Relaxed crystal structures

PtSiS (R3m), relaxed in r2SCAN+D4:
{"group": "R3m", "cell": {"a": 3.698, "c": 13.548}, "sites": [["Pt", "3a", 0, 0, 0], ["Si", "3a", 0, 0, 0.4108], ["S", "3a", 0, 0, 0.5693]]}

CuBS (R3m), relaxed in r2SCAN+D4:
{"group": "R3m", "cell": {"a": 3.003, "c": 15.111}, "sites": [["Cu", "3a", 0, 0, 0], ["B", "3a", 0, 0, 0.1311], ["S", "3a", 0, 0, 0.8531]]}

IrAsS (R3m), relaxed in r2SCAN+D4:
{"group": "R3m", "cell": {"a": 3.781, "c": 13.32}, "sites": [["Ir", "3a", 0, 0, 0], ["As", "3a", 0, 0, 0.4115], ["S", "3a", 0, 0, 0.5821]]}

TaBS (R3m), relaxed in r2SCAN+D4:
{"group": "R3m", "cell": {"a": 3.22, "c": 14.461}, "sites": [["Ta", "3a", 0, 0, 0], ["B", "3a", 0, 0, 0.431], ["S", "3a", 0, 0, 0.5562]]}

LiCuS (F-43m), relaxed in r2SCAN+D4:
{"group": "F-43m", "cell": {"a": 5.506}, "sites": [["Li", "4a", 0, 0, 0], ["Cu", "4b", 0.5, 0.5, 0.5], ["S", "4c", 0.25, 0.25, 0.25]]}
